Relaxed structures from a DFT study of CHCN adsorbed on N/Ti-terminated TiN(100)

They can include metastable forms and reference structures, such as a clean host or a free molecule. Learned potentials proposed many of the starting structures, and made any amorphous part.

A slab (C2HN49Ti48), relaxed in rev-vdW-DF2 with the first 48 atoms held:
100
Lattice="10.7848 0 0 -4.148 9.9552 0 0 0 22.5" pbc="T T F"
N 0.01 0 6
Ti 2.084 0.415 6
N 4.158 0.83 6
Ti 6.232 1.244 6
N 8.306 1.659 6
Ti -0.405 2.074 6
N 1.669 2.489 6
Ti 3.743 2.904 6
N 5.817 3.318 6
Ti 7.891 3.733 6
N -0.82 4.148 6
Ti 1.254 4.563 6
N 3.328 4.978 6
Ti 5.402 5.392 6
N 7.476 5.807 6
Ti -1.234 6.222 6
N 0.84 6.637 6
Ti 2.914 7.052 6
N 4.988 7.466 6
Ti 7.062 7.881 6
N -1.649 8.296 6
Ti 0.425 8.711 6
N 2.499 9.126 6
Ti 4.573 9.54 6
Ti 0.01 0 8.115
N 2.084 0.415 8.115
Ti 4.158 0.83 8.115
N 6.232 1.244 8.115
Ti 8.306 1.659 8.115
N -0.405 2.074 8.115
Ti 1.669 2.489 8.115
N 3.743 2.904 8.115
Ti 5.817 3.318 8.115
N 7.891 3.733 8.115
Ti -0.82 4.148 8.115
N 1.254 4.563 8.115
Ti 3.328 4.978 8.115
N 5.402 5.392 8.115
Ti 7.476 5.807 8.115
N -1.234 6.222 8.115
Ti 0.84 6.637 8.115
N 2.914 7.052 8.115
Ti 4.988 7.466 8.115
N 7.062 7.881 8.115
Ti -1.649 8.296 8.115
N 0.425 8.711 8.115
Ti 2.499 9.126 8.115
N 4.573 9.54 8.115
N 0.011 0.005 10.246
Ti 2.087 0.45 10.217
N 4.156 0.831 10.242
Ti 6.224 1.235 10.222
N 8.311 1.662 10.249
Ti -0.38 2.114 10.22
Ti 3.712 2.888 10.217
N 5.818 3.318 10.245
Ti 7.926 3.749 10.219
Ti 1.227 4.524 10.22
N 3.324 4.975 10.246
Ti 5.412 5.402 10.22
N 7.479 5.805 10.243
Ti -1.236 6.184 10.219
N 0.839 6.631 10.249
Ti 2.918 7.06 10.228
N 4.988 7.466 10.241
Ti 7.056 7.869 10.22
N -1.649 8.295 10.245
Ti 0.431 8.722 10.222
N 2.499 9.126 10.242
Ti 4.567 9.533 10.228
N 1.669 2.489 10.274
N -0.819 4.148 10.261
Ti 4.157 0.83 12.238
Ti 8.303 1.659 12.237
Ti 5.818 3.318 12.225
Ti 3.335 4.978 12.231
Ti 7.475 5.808 12.237
Ti 0.839 6.64 12.237
Ti 4.987 7.467 12.239
Ti -1.649 8.296 12.225
Ti 2.499 9.126 12.24
Ti -4.136 9.949 12.231
N -0.415 2.052 12.304
N 1.271 4.581 12.305
N 2.087 0.399 12.355
N 6.233 1.248 12.383
N 3.759 2.907 12.355
N 7.876 3.732 12.36
N 5.402 5.39 12.382
N -1.239 6.237 12.36
N 2.912 7.049 12.389
N 7.064 7.883 12.382
N 0.422 8.708 12.383
N 4.575 9.543 12.389
Ti 1.67 2.488 12.489
Ti -0.829 4.154 12.502
N 1.467 2.623 14.501
C -0.637 4.025 14.615
C 0.465 3.291 14.705
H -1.219 4.411 15.449

A slab (C2HN49Ti48), relaxed in rev-vdW-DF2 with the first 48 atoms held:
100
Lattice="10.7848 0 0 -4.148 9.9552 0 0 0 22.5" pbc="T T F"
N 0.01 0 6
Ti 2.084 0.415 6
N 4.158 0.83 6
Ti 6.232 1.244 6
N 8.306 1.659 6
Ti -0.405 2.074 6
N 1.669 2.489 6
Ti 3.743 2.904 6
N 5.817 3.318 6
Ti 7.891 3.733 6
N -0.82 4.148 6
Ti 1.254 4.563 6
N 3.328 4.978 6
Ti 5.402 5.392 6
N 7.476 5.807 6
Ti -1.234 6.222 6
N 0.84 6.637 6
Ti 2.914 7.052 6
N 4.988 7.466 6
Ti 7.062 7.881 6
N -1.649 8.296 6
Ti 0.425 8.711 6
N 2.499 9.126 6
Ti 4.573 9.54 6
Ti 0.01 0 8.115
N 2.084 0.415 8.115
Ti 4.158 0.83 8.115
N 6.232 1.244 8.115
Ti 8.306 1.659 8.115
N -0.405 2.074 8.115
Ti 1.669 2.489 8.115
N 3.743 2.904 8.115
Ti 5.817 3.318 8.115
N 7.891 3.733 8.115
Ti -0.82 4.148 8.115
N 1.254 4.563 8.115
Ti 3.328 4.978 8.115
N 5.402 5.392 8.115
Ti 7.476 5.807 8.115
N -1.234 6.222 8.115
Ti 0.84 6.637 8.115
N 2.914 7.052 8.115
Ti 4.988 7.466 8.115
N 7.062 7.881 8.115
Ti -1.649 8.296 8.115
N 0.425 8.711 8.115
Ti 2.499 9.126 8.115
N 4.573 9.54 8.115
N 0.001 0.001 10.248
Ti 2.081 0.413 10.219
N 4.165 0.828 10.246
Ti 6.268 1.224 10.221
Ti -0.432 2.068 10.221
N 1.665 2.486 10.243
Ti 3.751 2.901 10.221
N 5.822 3.311 10.248
Ti 7.897 3.706 10.222
N -0.818 4.15 10.247
Ti 1.26 4.561 10.223
N 3.33 4.982 10.243
Ti 5.402 5.389 10.219
N 7.475 5.802 10.243
Ti -1.238 6.227 10.223
N 0.839 6.635 10.246
Ti 2.907 7.074 10.22
N 4.984 7.472 10.246
Ti 7.056 7.887 10.221
N -1.646 8.299 10.243
Ti 0.448 8.713 10.22
Ti 4.54 9.566 10.22
N 8.307 1.661 10.262
N 2.498 9.124 10.274
Ti 0.011 0.005 12.239
Ti 4.153 0.823 12.232
Ti 1.678 2.489 12.231
Ti 5.821 3.321 12.239
Ti -0.818 4.151 12.238
Ti 3.331 4.968 12.232
Ti 7.473 5.815 12.231
Ti 0.841 6.638 12.239
Ti 4.984 7.459 12.232
Ti -1.659 8.295 12.232
N 6.212 1.252 12.305
N 4.588 9.525 12.306
N 2.083 0.415 12.38
N -0.392 2.082 12.362
N 3.745 2.901 12.384
N 7.894 3.748 12.362
N 1.256 4.563 12.384
N 5.403 5.391 12.381
N -1.235 6.223 12.384
N 2.915 7.037 12.357
N 7.059 7.882 12.384
N 0.41 8.706 12.357
Ti 8.314 1.671 12.504
Ti 2.498 9.125 12.493
N 2.632 9.329 14.503
C 8.183 1.475 14.617
C 7.448 0.375 14.708
H 8.57 2.058 15.45

A slab (C2HN49Ti48), relaxed in rev-vdW-DF2 with the first 48 atoms held:
100
Lattice="10.7848 0 0 -4.148 9.9552 0 0 0 22.5" pbc="T T F"
N 0.01 0 6
Ti 2.084 0.415 6
N 4.158 0.83 6
Ti 6.232 1.244 6
N 8.306 1.659 6
Ti -0.405 2.074 6
N 1.669 2.489 6
Ti 3.743 2.904 6
N 5.817 3.318 6
Ti 7.891 3.733 6
N -0.82 4.148 6
Ti 1.254 4.563 6
N 3.328 4.978 6
Ti 5.402 5.392 6
N 7.476 5.807 6
Ti -1.234 6.222 6
N 0.84 6.637 6
Ti 2.914 7.052 6
N 4.988 7.466 6
Ti 7.062 7.881 6
N -1.649 8.296 6
Ti 0.425 8.711 6
N 2.499 9.126 6
Ti 4.573 9.54 6
Ti 0.01 0 8.115
N 2.084 0.415 8.115
Ti 4.158 0.83 8.115
N 6.232 1.244 8.115
Ti 8.306 1.659 8.115
N -0.405 2.074 8.115
Ti 1.669 2.489 8.115
N 3.743 2.904 8.115
Ti 5.817 3.318 8.115
N 7.891 3.733 8.115
Ti -0.82 4.148 8.115
N 1.254 4.563 8.115
Ti 3.328 4.978 8.115
N 5.402 5.392 8.115
Ti 7.476 5.807 8.115
N -1.234 6.222 8.115
Ti 0.84 6.637 8.115
N 2.914 7.052 8.115
Ti 4.988 7.466 8.115
N 7.062 7.881 8.115
Ti -1.649 8.296 8.115
N 0.425 8.711 8.115
Ti 2.499 9.126 8.115
N 4.573 9.54 8.115
N 0.006 0.001 10.245
Ti 2.095 0.423 10.224
Ti 6.235 1.212 10.24
Ti -0.405 2.076 10.226
Ti 3.743 2.924 10.236
Ti 7.881 3.73 10.224
N -0.816 4.149 10.245
Ti 1.287 4.565 10.229
Ti 5.373 5.385 10.226
N 7.469 5.806 10.241
Ti -1.235 6.221 10.217
N 0.836 6.636 10.238
Ti 2.912 7.062 10.191
N 4.991 7.468 10.236
Ti 7.062 7.881 10.215
N -1.643 8.299 10.241
Ti 0.456 8.721 10.22
Ti 4.537 9.539 10.221
N 4.162 0.835 10.253
N 8.303 1.658 10.251
N 1.672 2.492 10.25
N 5.814 3.311 10.255
N 3.328 4.979 10.281
N 2.499 9.126 10.268
Ti 0.02 0.006 12.231
Ti 4.17 0.815 12.247
Ti 8.296 1.645 12.247
Ti 1.672 2.498 12.247
Ti 5.813 3.337 12.249
Ti -0.824 4.149 12.234
Ti 7.48 5.812 12.23
Ti 0.819 6.644 12.23
N 2.915 7.059 12.176
Ti 5.006 7.477 12.226
Ti -1.66 8.294 12.229
N 0.406 8.711 12.35
N 2.086 0.417 12.384
N 6.235 1.223 12.408
N -0.406 2.074 12.385
N 3.744 2.915 12.398
N 7.888 3.73 12.384
N 1.235 4.564 12.364
N 5.42 5.398 12.362
N -1.237 6.224 12.381
N 7.062 7.886 12.379
N 4.588 9.543 12.355
Ti 3.322 5.001 12.491
Ti 2.515 9.032 12.573
N 3.184 5.686 14.464
C 2.925 6.859 14.646
C 2.641 8.178 14.561
H 2.462 8.759 15.472
